Relaxed point defects in ZrTi2O6 (Pbcn)

Each is one defect in a periodic cell, named by the atoms that it adds and removes. Nearby atoms may have rearranged, and its site needn't be the most stable one. Unless it was free, the lattice is the bulk crystal's, which may come from another functional.

O in place of one Zr atom (O97Ti32Zr15, charge -3, atomic moments summing to 0.9 μB), loosely relaxed in r2SCAN:
144
Lattice="0 -10.6646 0 0 -5.3323 10.0012 -14.2344 0 0" pbc="T T T"
O -12.991 -8.423 0.169
O -8.361 -5.698 0.175
O -13.023 -3.056 0.167
O -8.347 -0.372 0.179
O -1.158 -10.225 0.313
O -5.988 -7.554 0.332
O -1.194 -4.906 0.342
O -5.986 -2.207 0.327
O -10.787 -7.346 0.748
O -10.481 -9.942 0.819
O -10.535 -4.657 0.784
O -10.868 -1.967 0.794
Ti -2.35 -8.944 0.947
Ti -4.721 -6.323 0.904
Ti -2.459 -3.667 0.885
Ti -4.711 -0.966 0.893
Zr -7.12 -3.905 1.24
Zr -0.112 -1.363 1.214
Zr -7.128 -9.244 1.257
Zr -0.061 -6.546 1.289
Ti -9.521 -6.283 1.642
Ti -11.851 -3.621 1.629
Ti -9.536 -0.951 1.629
O -3.733 -9.999 1.71
Ti -11.808 -8.823 1.665
O -3.455 -7.337 1.739
O -3.753 -4.681 1.729
O -3.445 -2.033 1.716
O -12.947 -10.428 1.932
O -1.207 -8.19 2.247
O -8.271 -7.537 2.187
O -13.143 -4.787 2.164
O -8.282 -2.2 2.189
O -5.904 -11.043 2.331
O -5.909 -5.721 2.344
O -1.259 -3.064 2.302
O -12.773 -7.275 2.478
O -1.256 -11.197 2.672
O -8.347 -10.282 2.682
O -8.342 -4.936 2.662
O -13.033 -2.27 2.687
O -5.977 -8.458 2.829
O -5.975 -3.129 2.828
O -1.177 -5.732 2.884
O -13.254 -9.621 2.95
O -10.516 -11.322 3.284
O -10.804 -8.631 3.308
O -10.463 -5.995 3.311
O -10.829 -3.356 3.273
Ti -2.396 -12.342 3.372
Ti -4.711 -9.702 3.38
Ti -2.333 -7.084 3.431
Ti -4.725 -4.384 3.413
Zr -7.115 -12.095 3.762
Zr -7.117 -6.759 3.766
Zr -0.026 -4.051 3.769
Ti -11.831 -12.374 4.15
Ti -9.53 -9.697 4.138
Ti -11.897 -7.01 4.119
Ti -9.527 -4.372 4.122
O -3.777 -11.363 4.207
O -3.372 -8.717 4.181
O -3.758 -6.035 4.217
O -3.409 -3.371 4.233
O -8.264 -8.455 4.688
O -13.084 -5.709 4.659
O -8.26 -3.124 4.688
O -1.206 -12.994 4.784
O -12.924 -11.176 4.837
O -5.905 -10.287 4.834
O -5.902 -4.951 4.849
O -1.375 -7.487 4.989
O -8.35 -11.045 5.176
O -13.001 -8.186 5.229
O -8.335 -5.706 5.182
O -12.987 -3.065 5.175
O -5.971 -12.876 5.339
O -5.972 -7.552 5.331
O -1.271 -10.387 5.415
O -1.145 -4.853 5.36
O -10.786 -12.692 5.795
O -10.509 -9.979 5.797
Ti -2.306 -9.051 5.82
O -10.781 -7.309 5.787
O -10.507 -4.656 5.793
Ti -4.709 -11.617 5.887
Ti -4.701 -6.309 5.883
Ti -2.41 -3.638 5.89
Zr -0.016 -11.864 6.204
Zr -14.214 -6.576 6.222
Zr -7.121 -9.242 6.264
Zr -7.12 -3.906 6.274
Ti -9.531 -11.625 6.627
Ti -11.899 -8.929 6.557
Ti -9.522 -6.297 6.626
Ti -11.838 -3.634 6.627
O -3.384 -12.645 6.711
O -3.765 -9.985 6.715
O -3.722 -4.659 6.734
O -3.466 -7.342 6.767
O -8.268 -12.866 7.194
O -13.102 -10.184 7.198
O -8.265 -7.541 7.19
O -13.076 -4.884 7.189
O -1.242 -13.715 7.333
O -5.919 -11.041 7.333
O -5.894 -5.702 7.342
O -1.264 -8.436 7.364
O -13 -12.951 7.664
O -8.362 -10.274 7.68
O -13.033 -7.631 7.692
O -8.342 -4.944 7.692
O -5.953 -13.775 7.835
O -5.984 -8.453 7.839
O -1.169 -5.818 7.825
O -1.138 -11.138 7.893
O -10.84 -14.011 8.287
O -10.529 -11.343 8.289
O -10.858 -8.669 8.274
Ti -2.433 -7.052 8.344
O -10.518 -6.004 8.304
Ti -4.706 -15.022 8.408
Ti -2.397 -12.372 8.391
Ti -4.719 -9.708 8.363
Zr -0.019 -14.769 8.758
Zr -7.128 -12.075 8.771
Zr -0.02 -9.44 8.757
Zr -7.12 -6.741 8.752
Ti -9.538 -15.02 9.148
Ti -11.867 -12.366 9.113
Ti -9.556 -9.681 9.112
Ti -11.852 -7.033 9.119
O -3.394 -14.015 9.244
O -3.741 -11.354 9.225
O -3.437 -8.687 9.238
O -3.734 -6.022 9.229
O -8.268 -13.777 9.685
O -13.094 -11.136 9.693
O -8.297 -8.443 9.69
O -13.135 -5.83 9.654
O -5.899 -15.615 9.838
O -1.211 -12.993 9.803
O -5.912 -10.296 9.831
O -1.271 -7.681 9.808

O in place of one Zr atom (O97Ti32Zr15, charge -5, atomic moments summing to 0.9 μB), loosely relaxed in r2SCAN:
144
Lattice="0 -10.6646 0 0 -5.3323 10.0012 -14.2344 0 0" pbc="T T T"
O -12.963 -8.449 0.092
O -8.336 -5.717 0.144
O -12.986 -3.049 0.147
O -8.313 -0.386 0.151
O -1.128 -10.196 0.278
O -5.958 -7.549 0.306
O -5.957 -2.207 0.296
O -1.139 -4.895 0.368
O -10.762 -7.341 0.702
O -10.455 -9.979 0.766
O -10.511 -4.665 0.758
O -10.848 -1.977 0.767
Ti -2.347 -8.942 0.908
Ti -4.685 -6.307 0.884
Ti -2.395 -3.655 0.937
Ti -4.688 -0.978 0.892
Zr -7.106 -9.242 1.233
Zr -7.087 -3.925 1.22
Zr -0.054 -6.59 1.291
Zr -14.215 -1.183 1.291
Ti -11.919 -9.037 1.644
Ti -9.529 -6.326 1.615
Ti -11.818 -3.633 1.598
Ti -9.52 -0.96 1.594
O -3.733 -9.993 1.702
O -3.44 -7.329 1.732
O -3.727 -4.678 1.724
O -3.432 -2.034 1.739
O -12.944 -10.374 2.049
O -13.084 -4.853 2.138
O -1.218 -8.2 2.177
O -8.238 -7.542 2.172
O -8.257 -2.208 2.157
O -5.892 -11.055 2.317
O -5.933 -5.696 2.284
O -1.225 -3.056 2.345
O -12.833 -7.478 2.48
O -8.327 -10.28 2.647
O -8.349 -4.937 2.627
O -1.279 -11.145 2.67
O -13.005 -2.311 2.682
O -5.956 -8.461 2.813
O -5.973 -3.138 2.811
O -1.152 -5.755 2.909
O -10.805 -3.372 3.24
O -10.447 -11.367 3.276
O -10.833 -8.722 3.28
O -10.467 -6.043 3.281
Ti -2.356 -12.334 3.378
Ti -4.702 -9.72 3.366
Ti -4.704 -4.405 3.408
Ti -2.285 -7.119 3.484
Zr -7.109 -12.114 3.738
Zr -14.192 -4.06 3.729
Zr -7.06 -6.769 3.762
Ti -11.832 -12.344 4.119
Ti -9.518 -9.709 4.103
Ti -11.893 -7.105 4.076
O -3.898 -6.082 4.065
Ti -9.514 -4.397 4.08
O -3.774 -11.385 4.191
O -3.386 -8.735 4.19
O -3.377 -3.396 4.23
O -0.886 -8.008 4.593
O -13.09 -5.8 4.609
O -8.243 -8.465 4.654
O -8.251 -3.146 4.666
O -1.18 -12.975 4.786
O -12.934 -11.176 4.822
O -5.891 -10.302 4.818
O -5.884 -4.973 4.846
O -8.314 -5.723 5.146
O -12.934 -3.096 5.124
O -8.325 -11.061 5.155
O -12.889 -8.267 5.226
O -5.961 -12.894 5.316
O -5.939 -7.569 5.336
O -1.023 -4.773 5.358
O -1.327 -10.443 5.482
O -2.171 -6.911 5.489
O -10.723 -7.343 5.75
O -10.767 -12.7 5.757
O -10.472 -10.005 5.782
Ti -2.297 -9.017 5.812
O -10.487 -4.676 5.761
Ti -4.696 -11.634 5.878
Ti -4.557 -6.4 5.876
Ti -2.367 -3.633 5.871
Zr -0.083 -6.643 6.134
Zr -0.019 -11.839 6.204
Zr -7.121 -9.259 6.23
Zr -7.094 -3.933 6.241
Ti -9.516 -11.653 6.604
Ti -11.849 -8.966 6.569
Ti -9.514 -6.305 6.59
Ti -11.83 -3.66 6.591
O -3.382 -12.69 6.693
O -3.734 -10.039 6.694
O -3.643 -4.744 6.699
O -3.737 -7.539 7.081
O -13.064 -4.905 7.133
O -8.236 -12.878 7.176
O -13.084 -10.198 7.213
O -8.257 -7.551 7.161
O -1.214 -13.688 7.312
O -5.885 -11.049 7.319
O -5.833 -5.735 7.319
O -1.252 -8.427 7.353
O -12.976 -12.971 7.627
O -8.341 -10.29 7.656
O -13.027 -7.637 7.656
O -8.301 -4.962 7.667
O -5.917 -13.802 7.799
O -6.053 -8.502 7.844
O -1.151 -5.832 7.814
O -1.117 -11.131 7.921
O -10.801 -14.024 8.244
O -10.513 -11.352 8.253
Ti -4.666 -9.638 8.318
O -10.828 -8.672 8.268
O -10.492 -6.012 8.271
Ti -4.687 -15.056 8.375
Ti -2.391 -12.366 8.381
Ti -2.399 -7.064 8.41
Zr -14.228 -14.778 8.709
Zr -7.094 -12.074 8.748
Zr -7.097 -6.752 8.711
Zr -14.232 -9.434 8.764
Ti -9.517 -15.032 9.123
Ti -11.834 -12.39 9.11
Ti -9.52 -9.7 9.094
Ti -11.853 -7.035 9.067
O -3.384 -14.01 9.203
O -3.725 -11.345 9.197
O -3.385 -8.719 9.309
O -3.677 -5.995 9.273
O -13.104 -5.813 9.591
O -8.237 -13.79 9.662
O -13.078 -11.163 9.686
O -8.28 -8.455 9.669
O -5.867 -15.614 9.816
O -1.205 -12.976 9.776
O -5.873 -10.284 9.798
O -1.23 -7.64 9.854

O in place of one Ti atom (O97Ti31Zr16, charge -2), loosely relaxed in r2SCAN:
144
Lattice="0 -10.6646 0 0 -5.3323 10.0012 -14.2344 0 0" pbc="T T T"
O -8.207 -0.415 0.143
O -8.349 -5.704 0.168
O -13.007 -3.07 0.164
O -1.213 -10.242 0.288
O -13.153 -8.443 0.303
O -5.955 -7.535 0.322
O -1.155 -4.891 0.322
O -5.939 -2.215 0.307
O -10.769 -7.272 0.67
O -10.202 -9.995 0.786
O -10.499 -4.62 0.784
O -10.866 -1.968 0.786
Ti -2.409 -8.972 0.881
Ti -4.726 -6.294 0.891
Ti -2.398 -3.65 0.899
Ti -4.707 -0.979 0.884
O -12.373 -9.322 1.214
Zr -7.133 -9.254 1.239
Zr -0.034 -1.283 1.207
Zr -14.22 -6.586 1.305
Zr -7.141 -3.896 1.263
Ti -9.556 -6.338 1.602
Ti -11.826 -3.623 1.617
Ti -9.528 -0.892 1.562
O -3.701 -9.991 1.739
O -3.416 -7.313 1.73
O -3.726 -4.648 1.735
O -3.364 -1.978 1.724
O -13.257 -10.111 2.002
O -8.276 -7.568 2.174
O -13.086 -4.865 2.189
O -8.252 -2.226 2.155
O -1.286 -8.379 2.344
O -1.215 -3.045 2.338
O -5.849 -11.071 2.354
O -5.883 -5.717 2.352
O -12.991 -2.246 2.642
O -8.286 -10.327 2.694
O -8.338 -4.968 2.673
O -1.106 -11.114 2.822
O -5.959 -8.466 2.814
O -13.188 -7.555 2.823
O -1.192 -5.765 2.838
O -5.959 -3.123 2.821
O -10.5 -11.323 3.274
O -10.537 -5.975 3.25
O -10.853 -3.325 3.293
Ti -2.371 -12.335 3.389
Ti -4.713 -9.698 3.389
Ti -2.42 -7.028 3.388
Ti -4.722 -4.362 3.399
O -10.816 -8.602 3.499
Zr -7.152 -12.093 3.715
Zr -7.142 -6.773 3.744
Zr -14.213 -9.311 3.757
Zr -14.221 -4.103 3.785
Ti -11.841 -7.092 4.016
Ti -11.824 -12.329 4.087
Ti -9.548 -9.677 4.076
Ti -9.529 -4.372 4.098
O -3.695 -11.337 4.235
O -3.404 -8.669 4.236
O -3.732 -6.002 4.231
O -3.393 -3.334 4.217
O -13.067 -11.058 4.616
O -8.236 -8.453 4.671
O -13.068 -5.723 4.711
O -8.283 -3.121 4.675
O -1.222 -12.942 4.844
O -1.232 -7.621 4.838
O -5.857 -10.272 4.857
O -5.89 -4.945 4.854
O -8.321 -11.04 5.188
O -13.033 -8.335 5.226
O -8.362 -5.716 5.154
O -13.019 -2.981 5.186
O -5.969 -12.872 5.311
O -1.136 -10.201 5.317
O -5.962 -7.537 5.319
O -1.162 -4.875 5.33
O -10.861 -12.628 5.783
O -10.476 -9.971 5.81
O -10.892 -7.274 5.847
O -10.496 -4.625 5.79
Ti -4.728 -11.646 5.885
Ti -2.398 -8.988 5.896
Ti -4.716 -6.307 5.889
Ti -2.42 -3.629 5.88
Zr -14.19 -11.895 6.235
Zr -7.135 -9.253 6.229
Zr -14.172 -6.573 6.21
Zr -7.14 -3.915 6.256
Ti -9.508 -11.629 6.593
Ti -11.803 -8.951 6.616
Ti -9.535 -6.298 6.613
Ti -11.833 -3.625 6.627
O -3.398 -12.659 6.728
O -3.71 -10 6.738
O -3.395 -7.331 6.722
O -3.711 -4.662 6.721
O -8.281 -12.891 7.178
O -13.058 -10.235 7.174
O -8.286 -7.568 7.169
O -13.07 -4.893 7.183
O -1.255 -13.731 7.339
O -5.869 -11.07 7.354
O -1.256 -8.428 7.362
O -5.861 -5.723 7.351
O -13.043 -13.002 7.719
O -8.331 -10.308 7.678
O -13.023 -7.651 7.689
O -8.316 -4.988 7.653
O -5.957 -13.796 7.81
O -1.132 -11.144 7.81
O -5.959 -8.473 7.801
O -1.144 -5.814 7.798
O -10.864 -14.009 8.287
O -10.525 -11.321 8.256
O -10.839 -8.67 8.292
O -10.507 -5.999 8.302
Ti -4.71 -15.027 8.392
Ti -2.396 -12.362 8.394
Ti -4.718 -9.703 8.392
Ti -2.403 -7.046 8.374
Zr -0.054 -14.803 8.706
Zr -14.22 -9.457 8.744
Zr -7.115 -6.774 8.717
Zr -7.13 -12.094 8.758
Ti -11.758 -12.376 9.133
Ti -9.509 -9.702 9.118
Ti -11.835 -7.033 9.115
Ti -9.514 -15.04 9.156
O -3.398 -13.998 9.222
O -3.71 -11.339 9.232
O -3.404 -8.679 9.238
O -3.706 -6.018 9.214
O -8.203 -13.782 9.644
O -13.133 -5.827 9.64
O -13.086 -11.184 9.701
O -8.264 -8.458 9.663
O -1.228 -12.96 9.838
O -5.886 -10.278 9.846
O -1.236 -7.647 9.826
O -5.817 -15.583 9.871

O in place of one Ti atom (O97Ti31Zr16, charge -4), loosely relaxed in r2SCAN:
144
Lattice="0 -10.6646 0 0 -5.3323 10.0012 -14.2344 0 0" pbc="T T T"
O -13.089 -8.271 0.089
O -8.272 -0.365 0.147
O -8.33 -5.668 0.173
O -13.032 -3.028 0.161
O -1.164 -10.209 0.311
O -5.964 -7.517 0.299
O -1.147 -4.885 0.308
O -5.969 -2.189 0.293
O -10.34 -9.97 0.721
O -10.724 -7.243 0.654
O -10.488 -4.617 0.777
O -10.852 -1.992 0.753
Ti -2.416 -8.971 0.891
Ti -4.727 -6.291 0.892
Ti -2.412 -3.67 0.874
Ti -4.729 -0.969 0.892
Zr -7.136 -9.221 1.211
Zr -14.142 -6.635 1.213
Zr -7.186 -3.857 1.222
Zr -0.051 -1.305 1.232
Ti -9.64 -11.477 1.584
Ti -9.543 -6.316 1.598
Ti -11.834 -3.635 1.575
O -3.726 -9.994 1.719
O -3.419 -7.324 1.727
O -3.726 -4.66 1.735
O -3.415 -2.007 1.715
O -13.052 -4.924 2.145
O -8.254 -2.193 2.07
O -13.19 -10.371 2.179
O -8.251 -7.53 2.169
O -1.263 -3.077 2.334
O -5.865 -11.076 2.375
O -1.285 -8.434 2.37
O -5.87 -5.731 2.363
O -11.874 -10.819 2.596
O -8.279 -10.238 2.648
O -8.337 -4.936 2.668
O -13.09 -2.377 2.659
O -1.215 -11.141 2.787
O -5.954 -8.456 2.8
O -13.135 -7.631 2.753
O -1.143 -5.816 2.791
O -5.991 -3.123 2.804
O -10.538 -5.957 3.246
O -10.876 -3.307 3.243
Ti -2.422 -12.369 3.384
Ti -4.727 -9.691 3.39
Ti -2.393 -7.019 3.38
Ti -4.751 -4.345 3.385
O -10.05 -11.534 3.499
O -10.733 -8.575 3.509
Zr -7.271 -12.08 3.682
Zr -14.192 -9.381 3.74
Zr -7.133 -6.748 3.745
Zr -14.179 -4.121 3.723
Ti -11.818 -12.236 3.962
Ti -11.843 -7.125 3.973
Ti -9.49 -9.676 4.106
Ti -9.559 -4.354 4.069
O -3.721 -11.343 4.227
O -3.403 -8.667 4.225
O -3.722 -5.999 4.222
O -3.422 -3.345 4.234
O -13.128 -11.079 4.691
O -8.206 -8.42 4.671
O -13.064 -5.739 4.678
O -8.308 -3.093 4.654
O -1.27 -12.92 4.86
O -5.812 -10.203 4.892
O -1.258 -7.567 4.866
O -5.89 -4.916 4.855
O -8.359 -5.684 5.14
O -13.012 -2.984 5.109
O -13.03 -8.34 5.189
O -6.009 -12.83 5.278
O -8.237 -10.955 5.258
O -1.157 -10.169 5.297
O -5.954 -7.507 5.312
O -1.145 -4.848 5.303
O -10.868 -12.599 5.748
O -10.481 -9.96 5.812
O -10.895 -7.263 5.836
O -10.499 -4.61 5.754
Ti -4.75 -11.639 5.868
Ti -2.413 -8.961 5.885
Ti -4.71 -6.283 5.88
Ti -2.392 -3.622 5.889
Zr -14.214 -11.895 6.218
Zr -7.133 -9.238 6.238
Zr -14.177 -6.532 6.208
Zr -7.164 -3.883 6.241
Ti -11.854 -3.569 6.549
Ti -9.557 -11.619 6.608
Ti -11.817 -8.936 6.61
Ti -9.544 -6.277 6.585
O -3.414 -12.652 6.727
O -3.706 -9.99 6.737
O -3.414 -7.32 6.723
O -3.709 -4.655 6.723
O -8.279 -12.88 7.162
O -13.087 -10.176 7.161
O -8.291 -7.54 7.151
O -13.08 -4.838 7.178
O -1.255 -13.734 7.372
O -5.865 -11.068 7.362
O -1.265 -8.416 7.36
O -5.869 -5.72 7.351
O -12.998 -12.913 7.585
O -8.329 -4.961 7.643
O -8.309 -10.295 7.698
O -13.024 -7.606 7.673
O -5.965 -13.788 7.791
O -1.15 -11.134 7.812
O -5.964 -8.457 7.811
O -1.155 -5.811 7.792
O -10.856 -13.983 8.219
O -10.497 -11.317 8.246
O -10.86 -8.653 8.286
O -10.514 -5.98 8.27
Ti -4.722 -15.026 8.38
Ti -2.411 -12.359 8.386
Ti -4.727 -9.694 8.387
Ti -2.4 -7.023 8.365
Zr -7.154 -12.07 8.737
Zr -14.23 -9.432 8.738
Zr -7.159 -6.739 8.727
Zr -14.193 -14.724 8.785
Ti -9.551 -14.999 9.135
Ti -9.539 -9.717 9.085
Ti -11.838 -6.99 9.107
O -3.416 -14.005 9.223
Ti -11.847 -12.463 9.175
O -3.716 -11.335 9.236
O -3.417 -8.679 9.231
O -3.714 -6.01 9.223
O -8.231 -13.749 9.642
O -8.285 -8.435 9.617
O -13.044 -11.084 9.654
O -13.11 -5.794 9.67
O -1.261 -7.638 9.824
O -5.845 -15.578 9.859
O -1.295 -12.925 9.878
O -5.875 -10.252 9.858

O in place of one Ti atom (O97Ti31Zr16, charge -6), loosely relaxed in r2SCAN:
144
Lattice="0 -10.6646 0 0 -5.3323 10.0012 -14.2344 0 0" pbc="T T T"
O -13.099 -8.258 0.09
O -13.065 -3 0.145
O -8.321 -5.667 0.176
O -8.286 -0.352 0.151
O -1.154 -10.19 0.31
O -5.974 -7.506 0.299
O -1.146 -4.862 0.286
O -5.985 -2.175 0.3
O -10.366 -9.947 0.708
O -10.746 -7.227 0.668
O -10.841 -2.014 0.673
O -10.456 -4.602 0.801
Ti -2.416 -8.961 0.896
Ti -4.727 -6.287 0.894
Ti -2.411 -3.657 0.875
Ti -4.741 -0.961 0.906
Zr -7.162 -9.227 1.2
Zr -14.119 -6.604 1.201
Zr -7.216 -3.851 1.211
Zr -0.02 -1.296 1.196
Ti -9.724 -11.445 1.635
Ti -9.549 -6.302 1.594
Ti -11.799 -3.533 1.597
O -3.726 -9.992 1.724
O -3.422 -7.322 1.729
O -3.731 -4.654 1.732
O -3.427 -2 1.719
O -13.06 -4.927 2.109
O -8.302 -2.215 2.066
O -13.105 -10.367 2.151
O -8.265 -7.543 2.16
O -5.868 -11.095 2.405
O -1.304 -8.457 2.392
O -5.848 -5.755 2.386
O -1.287 -3.096 2.353
O -11.805 -10.88 2.578
O -8.285 -10.251 2.645
O -13.147 -7.636 2.74
O -8.316 -4.96 2.675
O -13.124 -2.383 2.657
O -1.178 -11.155 2.773
O -5.971 -8.472 2.793
O -1.141 -5.825 2.775
O -6.015 -3.138 2.796
O -10.516 -5.991 3.26
O -10.913 -3.381 3.327
Ti -2.412 -12.366 3.382
Ti -4.736 -9.694 3.399
Ti -2.391 -7.022 3.384
Ti -4.752 -4.337 3.384
O -10.764 -8.612 3.522
O -9.999 -11.584 3.582
Zr -7.333 -12.109 3.668
Zr -14.16 -9.407 3.707
Zr -7.146 -6.759 3.732
Zr -14.136 -4.135 3.674
Ti -11.781 -12.292 3.953
Ti -11.841 -7.146 3.962
Ti -9.487 -9.699 4.106
Ti -9.552 -4.395 4.09
O -3.714 -11.335 4.225
O -3.407 -8.659 4.223
O -3.715 -5.991 4.222
O -3.425 -3.336 4.231
O -13.114 -11.069 4.663
O -8.207 -8.418 4.666
O -13.057 -5.742 4.667
O -8.304 -3.098 4.671
O -1.297 -12.876 4.889
O -5.771 -10.153 4.937
O -1.277 -7.533 4.888
O -5.87 -4.89 4.873
O -13.027 -2.987 5.112
O -13.045 -8.339 5.168
O -8.329 -5.691 5.152
O -6.013 -12.809 5.265
O -8.2 -10.942 5.275
O -1.143 -10.147 5.274
O -5.961 -7.487 5.305
O -1.13 -4.823 5.285
O -10.875 -12.61 5.792
O -10.465 -9.97 5.826
O -10.906 -7.265 5.83
O -10.472 -4.619 5.81
Ti -4.75 -11.634 5.864
Ti -2.407 -8.96 5.878
Ti -4.712 -6.275 5.879
Ti -2.378 -3.615 5.885
Zr -14.182 -11.876 6.188
Zr -7.148 -9.228 6.249
Zr -14.175 -6.522 6.196
Zr -7.165 -3.883 6.246
Ti -11.854 -3.565 6.539
Ti -9.552 -11.613 6.609
Ti -11.816 -8.932 6.576
Ti -9.548 -6.274 6.575
O -3.425 -12.649 6.733
O -3.687 -9.99 6.749
O -3.42 -7.319 6.723
O -3.704 -4.65 6.725
O -13.086 -10.185 7.137
O -8.275 -12.883 7.166
O -8.287 -7.547 7.152
O -13.083 -4.847 7.168
O -1.276 -13.758 7.394
O -5.854 -11.076 7.377
O -1.281 -8.429 7.375
O -5.861 -5.727 7.365
O -13.017 -12.93 7.59
O -13.042 -7.621 7.647
O -8.312 -4.968 7.649
O -8.306 -10.3 7.712
O -5.963 -13.789 7.792
O -1.14 -11.146 7.79
O -5.96 -8.459 7.813
O -1.158 -5.816 7.782
O -10.873 -13.986 8.24
O -10.486 -11.323 8.256
O -10.882 -8.668 8.268
O -10.504 -5.982 8.257
Ti -4.716 -15.028 8.381
Ti -2.403 -12.354 8.382
Ti -4.722 -9.696 8.387
Ti -2.409 -7.022 8.362
Zr -7.16 -12.064 8.734
Zr -14.204 -9.425 8.719
Zr -7.187 -6.733 8.735
Zr -14.18 -14.723 8.774
Ti -9.552 -15.016 9.13
Ti -9.567 -9.717 9.101
Ti -11.834 -7.005 9.074
O -3.422 -14.001 9.228
Ti -11.844 -12.468 9.168
O -3.713 -11.329 9.242
O -3.425 -8.665 9.233
O -3.718 -6.005 9.229
O -8.244 -13.742 9.635
O -13.04 -11.073 9.622
O -8.28 -8.429 9.602
O -13.118 -5.778 9.644
O -1.284 -7.607 9.841
O -5.844 -15.563 9.875
O -1.307 -12.899 9.893
O -5.873 -10.241 9.872

O in place of one Ti atom (O97Ti31Zr16, charge -1, atomic moments summing to 0.9 μB), loosely relaxed in r2SCAN:
144
Lattice="0 -10.6646 0 0 -5.3323 10.0012 -14.2344 0 0" pbc="T T T"
O -8.349 -5.699 0.167
O -13.007 -3.077 0.162
O -8.262 -0.379 0.172
O -1.189 -10.26 0.305
O -13.042 -8.537 0.313
O -5.96 -7.537 0.32
O -1.159 -4.894 0.325
O -5.957 -2.21 0.316
O -10.342 -10.038 0.728
O -10.765 -7.283 0.665
O -10.507 -4.635 0.777
O -10.857 -1.997 0.779
Ti -2.401 -8.982 0.888
Ti -4.725 -6.299 0.889
Ti -2.407 -3.652 0.905
Ti -4.709 -0.98 0.888
Zr -7.138 -9.249 1.237
Zr -0.037 -1.311 1.182
O -12.311 -9.231 1.325
Zr -0.014 -6.564 1.326
Zr -7.137 -3.905 1.267
Ti -9.556 -6.339 1.599
Ti -11.828 -3.631 1.619
Ti -9.539 -0.928 1.581
O -3.702 -9.994 1.738
O -3.397 -7.317 1.724
O -3.732 -4.649 1.734
O -3.359 -1.973 1.725
O -13.103 -10.103 1.994
O -8.278 -7.565 2.176
O -13.096 -4.861 2.194
O -8.272 -2.221 2.161
O -1.263 -8.379 2.341
O -5.885 -5.713 2.349
O -1.208 -3.033 2.329
O -5.862 -11.061 2.352
O -12.985 -2.235 2.632
O -8.317 -10.311 2.672
O -8.34 -4.965 2.674
O -1.061 -11.107 2.811
O -5.961 -8.461 2.815
O -13.192 -7.552 2.825
O -1.202 -5.755 2.845
O -5.966 -3.118 2.824
O -10.541 -5.974 3.246
O -10.51 -11.321 3.263
O -10.856 -3.325 3.292
Ti -2.354 -12.314 3.388
Ti -4.72 -9.694 3.39
Ti -2.434 -7.029 3.395
Ti -4.723 -4.353 3.4
O -10.829 -8.607 3.459
Zr -7.146 -12.084 3.729
Zr -7.14 -6.766 3.743
Zr -0.001 -9.316 3.791
Zr -14.232 -4.099 3.791
Ti -11.834 -7.083 4.021
Ti -11.829 -12.325 4.085
Ti -9.553 -9.659 4.064
Ti -9.525 -4.365 4.097
O -3.687 -11.33 4.236
O -3.402 -8.665 4.235
O -3.733 -5.998 4.232
O -3.386 -3.326 4.21
O -13.069 -11.051 4.614
O -8.245 -8.442 4.67
O -13.068 -5.728 4.708
O -8.284 -3.112 4.674
O -1.219 -12.942 4.842
O -1.22 -7.632 4.828
O -5.864 -10.278 4.852
O -5.889 -4.942 4.855
O -8.322 -11.035 5.178
O -13.033 -8.336 5.232
O -8.361 -5.708 5.154
O -13.024 -2.98 5.189
O -5.969 -12.87 5.315
O -1.136 -10.202 5.326
O -5.965 -7.539 5.321
O -1.165 -4.88 5.333
O -10.868 -12.623 5.78
O -10.484 -9.967 5.795
O -10.887 -7.281 5.831
O -10.5 -4.624 5.786
Ti -4.72 -11.643 5.887
Ti -2.405 -8.984 5.902
Ti -4.728 -6.304 5.89
Ti -2.425 -3.629 5.877
Zr -14.186 -11.902 6.248
Zr -7.14 -9.245 6.231
Zr -14.172 -6.575 6.214
Zr -7.142 -3.911 6.253
Ti -9.506 -11.624 6.574
Ti -11.803 -8.959 6.62
Ti -9.535 -6.303 6.601
Ti -11.841 -3.628 6.616
O -3.393 -12.654 6.737
O -3.717 -9.995 6.736
O -3.392 -7.326 6.72
O -3.719 -4.657 6.724
O -8.287 -12.889 7.175
O -13.051 -10.247 7.179
O -8.284 -7.561 7.172
O -13.065 -4.905 7.176
O -1.25 -13.734 7.33
O -5.873 -11.063 7.351
O -1.25 -8.425 7.358
O -5.87 -5.721 7.353
O -13.044 -13.021 7.739
O -8.333 -10.305 7.676
O -13.021 -7.655 7.691
O -8.327 -4.98 7.665
O -5.964 -13.795 7.814
O -1.13 -11.148 7.815
O -5.966 -8.466 7.814
O -1.142 -5.811 7.812
O -10.522 -11.313 8.244
O -10.85 -13.999 8.268
O -10.835 -8.671 8.288
O -10.509 -6.006 8.277
Ti -4.716 -15.025 8.392
Ti -2.387 -12.373 8.403
Ti -4.725 -9.701 8.394
Ti -2.415 -7.051 8.373
Zr -0.063 -14.83 8.691
Zr -14.224 -9.464 8.744
Zr -7.126 -6.759 8.728
Zr -7.132 -12.094 8.752
Ti -9.531 -15.023 9.117
Ti -11.742 -12.36 9.12
Ti -9.504 -9.696 9.12
Ti -11.82 -7.038 9.108
O -3.383 -14.008 9.228
O -3.703 -11.345 9.235
O -3.405 -8.678 9.24
O -3.709 -6.018 9.218
O -8.233 -13.778 9.653
O -13.085 -11.208 9.72
O -8.271 -8.444 9.673
O -13.109 -5.826 9.654
O -1.175 -12.996 9.833
O -5.887 -10.283 9.848
O -1.23 -7.661 9.818
O -5.841 -15.599 9.861
